Relaxed crystal structures

Y2HfO5 (Pnma), relaxed in r2SCAN:
{"group": "Pnma", "cell": {"a": 9.595, "b": 6.543, "c": 5.959}, "sites": [["Y", "8d", 0.1744, 0.0015, 0.019], ["Hf", "4c", 0.0048, 0.25, 0.5597], ["O", "4c", 0.0042, 0.25, 0.9403], ["O", "4c", 0.1833, 0.25, 0.335], ["O", "4c", 0.2936, 0.25, 0.8137], ["O", "8d", 0.0937, 0.5285, 0.6544]]}

Sc2HfO5 (Pnma), relaxed in r2SCAN:
{"group": "Pnma", "cell": {"a": 9.242, "b": 6.268, "c": 5.726}, "sites": [["Sc", "8d", 0.1787, -0.0009, 0.0011], ["Hf", "4c", 0.0051, 0.25, 0.5687], ["O", "4c", 0.0027, 0.25, 0.9503], ["O", "4c", 0.1855, 0.25, 0.328], ["O", "4c", 0.2867, 0.25, 0.8013], ["O", "8d", 0.1037, 0.5322, 0.6526]]}

Y2TiO5 (Pnma), relaxed in r2SCAN:
{"group": "Pnma", "cell": {"a": 9.223, "b": 6.391, "c": 5.997}, "sites": [["Y", "8d", 0.1724, 0.0021, 0.0419], ["Ti", "4c", 0.0094, 0.25, 0.5598], ["O", "4c", 0.0029, 0.25, 0.9597], ["O", "4c", 0.1856, 0.25, 0.3521], ["O", "4c", 0.305, 0.25, 0.8378], ["O", "8d", 0.082, 0.5135, 0.6635]]}

Sc2ZrO5 (Pnma), relaxed in r2SCAN:
{"group": "Pnma", "cell": {"a": 9.27, "b": 6.289, "c": 5.744}, "sites": [["Sc", "8d", 0.1792, -0.0013, -0.0005], ["Zr", "4c", 0.0058, 0.25, 0.5706], ["O", "4c", 0.0025, 0.25, 0.9522], ["O", "4c", 0.1867, 0.25, 0.3279], ["O", "4c", 0.2855, 0.25, 0.7998], ["O", "8d", 0.1046, 0.5327, 0.652]]}

Sc2HfO5 (Cmcm), relaxed in r2SCAN:
{"group": "Cmcm", "cell": {"a": 3.928, "b": 10.411, "c": 10.487}, "sites": [["Sc", "8f", 0, 0.1382, 0.0597], ["Hf", "4c", 0, 0.8141, 0.25], ["O", "4c", 0, 0.2467, 0.25], ["O", "8f", 0, 0.0466, 0.6165], ["O", "8f", 0, 0.3012, 0.5777]]}
